Relaxed structures: Im-3m K(110) on C2/c Y2SiO5(20-1)

6 cells of K(110) on 2 of Y2SiO5(20-1), with [1-1-1] along [112]; the film is strained by +3.9% and −3.4% in the plane and +0.5% along its normal. The learned potential PET-MAD placed the film on the substrate, for up to three pairs of terminations. DFT then relaxed up to 6 Å on each side of the interface, with the rest of the substrate held and the rest of the film rigid, and the same atoms of each slab alone.

The interface (K24O120Si24Y48), relaxed in r2SCAN+rVV10:
216
Lattice="3.352 8.9375 0 -13.4079 0 0 0 0 48" pbc="T T F"
O -10.277 0.918 7.156
O -3.573 0.918 7.156
O -6.355 5.807 7.708
O 0.349 5.807 7.708
Y -8.45 5.235 8.095
Y -1.746 5.235 8.095
O -8.474 7.508 8.112
O -1.77 7.508 8.112
O -9.823 3.387 8.19
O -3.119 3.387 8.19
Si -10.653 1.951 8.308
Si -3.949 1.951 8.308
Y -6.342 7.988 8.284
Y 0.362 7.988 8.284
O -4.179 8.719 8.531
O 2.525 8.719 8.531
O -12.184 2.347 8.78
O -5.48 2.347 8.78
O -10.226 6.132 9.126
O -3.522 6.132 9.126
Si -9.748 7.705 9.104
Si -3.044 7.705 9.104
Y -7.786 1.935 9.175
Y -1.082 1.935 9.175
Y -5.256 4.76 9.263
Y 1.448 4.76 9.263
O -9.981 1.187 9.639
O -3.277 1.187 9.639
O -7.466 4.146 9.644
O -0.762 4.146 9.644
O -5.898 6.858 10.26
O 0.806 6.858 10.26
O -9.216 8.215 10.547
O -2.512 8.215 10.547
O -7.316 1.834 11.209
O -0.612 1.834 11.209
Y -11.694 1.258 11.353
Y -4.99 1.258 11.353
O -11.955 3.858 11.533
O -5.251 3.858 11.533
Si -6.113 7.222 11.813
Si 0.591 7.222 11.813
Y -7.518 4.036 11.88
Y -0.814 4.036 11.88
O -9.569 4.965 11.98
O -2.865 4.965 11.98
O -6.775 8.68 12.089
O -0.071 8.68 12.089
O -10.047 2.421 12.437
O -3.344 2.421 12.437
O -7.142 6.15 12.467
O -0.438 6.15 12.467
Si -10.667 3.924 12.57
Si -3.963 3.924 12.57
Y -9.207 7.116 12.555
Y -2.503 7.116 12.555
O -4.766 7.293 12.765
O 1.938 7.293 12.765
Y -8.346 0.92 12.957
Y -1.642 0.92 12.957
O -12.759 0.375 13.165
O -6.055 0.375 13.165
O -7.686 2.968 13.83
O -0.982 2.968 13.83
O -11.038 4.363 14.078
O -4.334 4.363 14.078
O -9.407 6.956 14.742
O -2.703 6.956 14.742
Y -4.994 6.412 14.95
Y 1.71 6.412 14.95
O -8.118 0.038 15.142
O -1.414 0.038 15.142
Si -7.315 3.407 15.338
Si -0.611 3.407 15.338
Y -12.559 0.216 15.353
Y -5.855 0.216 15.353
O -10.494 1.182 15.441
O -3.79 1.182 15.441
O -6.695 4.911 15.471
O 0.009 4.911 15.471
O -6.266 2.356 16.006
O 0.438 2.356 16.006
O -6.713 7.564 15.976
O -0.009 7.564 15.976
Si -9.445 0.131 16.109
Si -2.741 0.131 16.109
Y -10.905 3.322 16.094
Y -4.201 3.322 16.094
O -8.642 3.5 16.304
O -1.938 3.5 16.304
Y -8.414 6.064 16.496
Y -1.71 6.064 16.496
O -10.705 5.519 16.704
O -4.001 5.519 16.704
O -9.074 8.112 17.369
O -2.37 8.112 17.369
O -9.074 0.57 17.617
O -2.37 0.57 17.617
O -10.705 3.162 18.282
O -4.001 3.162 18.282
Y -8.414 2.618 18.49
Y -1.71 2.618 18.49
O -8.642 5.182 18.682
O -1.938 5.182 18.682
Y -10.905 5.36 18.892
Y -4.201 5.36 18.892
Si -9.445 8.551 18.877
Si -2.741 8.551 18.877
O -6.713 1.117 19.01
O -0.009 1.117 19.01
O -6.266 6.325 18.98
O 0.438 6.325 18.98
O -6.695 3.771 19.515
O 0.009 3.771 19.515
O -10.494 7.5 19.545
O -3.79 7.5 19.545
Si -7.315 5.274 19.648
Si -0.611 5.274 19.648
Y -5.855 8.466 19.634
Y 0.849 8.466 19.634
O -8.118 8.643 19.844
O -1.414 8.643 19.844
Y -11.698 2.27 20.036
Y -4.994 2.27 20.036
O -9.407 1.725 20.244
O -2.703 1.725 20.244
O -11.038 4.318 20.909
O -4.334 4.318 20.909
O -7.686 5.713 21.156
O -0.982 5.713 21.156
O -6.055 8.306 21.821
O 0.649 8.306 21.821
Y -8.346 7.761 22.029
Y -1.642 7.761 22.029
O -11.47 1.388 22.221
O -4.766 1.388 22.221
Y -9.175 1.534 22.413
Y -2.471 1.535 22.413
O -7.112 2.574 22.409
O -0.408 2.575 22.408
Si -10.643 4.741 22.421
Si -3.939 4.741 22.421
O -10.042 6.254 22.531
O -3.338 6.254 22.532
O -6.819 0.037 22.875
O -0.116 0.039 22.874
O -9.552 3.698 23.02
O -2.848 3.698 23.02
Si -12.833 1.493 23.117
Si -6.128 1.492 23.117
Y -7.512 4.65 23.107
Y -0.808 4.65 23.108
O -5.236 4.815 23.447
O 1.468 4.815 23.448
Y -5.001 7.416 23.612
Y 1.703 7.417 23.611
O -7.309 6.846 23.748
O -0.606 6.845 23.748
O -9.2 0.479 24.473
O -2.5 0.479 24.47
O -12.616 1.868 24.674
O -5.911 1.866 24.675
O -9.855 7.59 25.349
O -7.434 4.555 25.357
O -0.731 4.556 25.361
O -3.151 7.59 25.354
Y -11.91 3.96 25.679
Y -5.205 3.96 25.676
Y -7.711 6.747 25.811
Y -1.008 6.747 25.809
Si -9.71 1.006 25.914
Si -3.007 1.007 25.911
O -10.207 2.56 25.907
O -3.502 2.561 25.906
O -5.445 6.519 25.936
O 1.257 6.52 25.936
Si -10.652 6.766 26.549
Y -13 0.737 26.594
Y -6.298 0.736 26.596
Si -3.948 6.765 26.554
O -7.476 8.925 26.551
O -0.772 8.926 26.55
O -9.991 5.268 26.651
O -3.285 5.268 26.654
O -8.44 1.173 26.932
O -1.735 1.173 26.926
Y -8.413 3.502 26.963
Y -1.71 3.5 26.97
O -6.273 2.85 27.252
O 0.431 2.85 27.255
O -10.407 7.726 27.817
O -3.706 7.725 27.823
K -5.841 8.701 29.093
K 0.864 8.697 29.073
K -5.719 3.464 29.743
K 0.986 3.436 29.767
K -9.372 6.422 29.834
K -2.663 6.439 29.863
K -2.121 2.772 32.98
K -11.972 0.029 33.344
K -6.636 0.944 33.276
K -9.79 3.985 33.379
K 0.179 6.914 33.364
K -5.403 5.869 33.487
K -9.297 0.456 37.127
K -4.269 1.946 37.127
K 0.759 3.436 37.127
K -7.621 4.925 37.127
K -2.593 6.415 37.127
K 2.435 7.904 37.127
K -6.782 1.2 40.889
K -1.754 2.689 40.889
K -10.134 4.179 40.889
K -5.106 5.669 40.889
K -0.078 7.158 40.889
K -8.458 8.648 40.889

The strained slab of Im-3m K(110) alone (K24), relaxed in r2SCAN+rVV10:
24
Lattice="3.352 8.9375 0 -13.4079 0 0 0 0 25.6" pbc="T T F"
K -9.498 0.897 7.189
K -4.428 2.442 7.216
K 0.583 3.899 7.209
K -7.818 5.364 7.224
K -2.769 6.904 7.21
K 2.255 8.364 7.21
K -6.856 1.327 10.912
K -1.834 2.815 10.944
K -10.211 4.311 10.939
K -5.185 5.792 10.928
K -0.148 7.286 10.937
K -8.531 8.771 10.928
K -9.352 0.511 14.65
K -4.324 2 14.65
K 0.704 3.49 14.65
K -7.676 4.98 14.65
K -2.648 6.469 14.65
K 2.38 7.959 14.65
K -6.837 1.254 18.412
K -1.809 2.744 18.412
K -10.189 4.234 18.412
K -5.161 5.723 18.412
K -0.133 7.213 18.412
K -8.513 8.702 18.412
